Relaxed point defects in GeN2 (Pa-3)

Each is one defect in a periodic cell, named by the atoms that it adds and removes. Nearby atoms may have rearranged, and its site needn't be the most stable one. Unless it was free, the lattice is the bulk crystal's, which may come from another functional.

Si in place of one Ge atom (Ge35N72Si), loosely relaxed in r2SCAN:
108
Lattice="0 -4.6783 -9.3565 -9.3565 0 4.6783 -4.6783 9.3565 0" pbc="T T T"
N -4.279 4.279 -7.504
N -2.757 -2.759 -7.442
N -4.257 -0.419 -7.439
Ge -4.677 -2.339 -7.021
Ge -2.339 -0.002 -7.016
Ge -4.679 2.344 -7.029
Ge -7.006 4.68 -7.024
N -5.095 -4.261 -6.6
N -6.597 -1.927 -6.598
N -1.919 -1.923 -6.604
N -5.096 0.42 -6.6
N -6.597 2.76 -6.598
N -5.096 5.097 -6.612
N -7.503 -4.28 -5.08
N -8.937 -1.937 -5.097
N -4.26 -1.923 -5.1
N -7.438 0.416 -5.098
N -2.755 0.418 -5.093
N -8.935 2.759 -5.1
N -4.257 2.76 -5.104
N -7.433 5.097 -5.102
Ge -7.026 -2.346 -4.68
Ge -2.338 -2.342 -4.68
Ge -9.358 -0.005 -4.679
Ge -4.677 -0.001 -4.68
Ge -11.696 2.347 -4.674
Ge -7.016 2.339 -4.679
Ge -9.358 4.679 -4.683
Ge -4.673 4.677 -4.683
N -9.755 -2.828 -4.28
N -5.101 -2.761 -4.264
N -11.273 -0.423 -4.259
N -6.598 -0.423 -4.26
N -1.915 -0.421 -4.253
N -9.773 1.921 -4.261
N -5.095 1.921 -4.264
N -11.288 4.258 -4.262
N -6.593 4.258 -4.263
N -5.096 6.596 -4.26
N -7.433 -2.759 -2.758
N -8.94 -0.427 -2.762
N -4.255 -0.42 -2.759
N -12.115 1.917 -2.758
N -7.434 1.917 -2.759
N -2.75 1.918 -2.76
N -8.939 4.256 -2.761
N -4.255 4.261 -2.757
N -7.434 6.596 -2.76
Ge -11.701 4.675 -2.351
Ge -9.355 -2.351 -2.345
Ge -7.016 -0.004 -2.339
Ge -2.332 -0.002 -2.329
Ge -9.357 2.334 -2.341
Ge -4.674 2.339 -2.34
Ge -7.015 4.677 -2.342
Ge -9.353 7.016 -2.341
Ge -4.674 7.023 -2.334
N -6.595 -1.923 -1.92
N -9.776 0.412 -1.922
N -5.093 0.418 -1.921
N -11.278 2.756 -1.921
N -6.597 2.756 -1.922
N -1.914 2.758 -1.923
N -9.777 5.095 -1.923
N -5.093 5.1 -1.918
N -6.596 7.432 -1.922
N -8.935 -1.921 -0.418
N -7.438 0.416 -0.419
N -2.744 0.419 -0.42
N -8.936 2.753 -0.416
N -4.255 2.754 -0.421
N -12.113 5.096 -0.426
N -7.432 5.097 -0.421
N -2.756 5.098 -0.421
N -8.928 7.435 -0.417
N -4.274 7.501 -0.4
Ge -9.356 -0.002 0.003
Ge -4.673 -0.005 0
Ge -11.694 2.339 -0.002
Ge -7.014 2.334 -0.001
Ge -2.333 2.329 -0.006
Ge -9.353 4.676 -0.002
Ge -4.672 4.679 -0.002
Ge -11.692 7.017 0
Ge -7.004 7.021 0
Si -4.676 9.353 0
N -6.597 -0.423 0.42
N -9.774 1.914 0.425
N -5.093 1.915 0.418
N -11.274 4.258 0.414
N -6.592 4.257 0.417
N -9.769 6.597 0.419
N -5.093 6.61 0.416
N -6.529 8.957 0.397
N -8.935 -0.421 1.934
N -7.432 1.914 1.918
N -8.933 4.255 1.918
N -12.11 6.598 1.924
N -7.433 6.602 1.918
N -8.932 8.936 1.917
Ge -7.022 -0.006 2.342
Ge -9.35 2.332 2.348
Ge -11.692 4.677 2.336
Ge -7.014 4.677 2.338
Ge -9.353 7.015 2.339
N -9.753 0.397 2.826
N -9.772 5.093 2.757
N -11.272 7.434 2.763
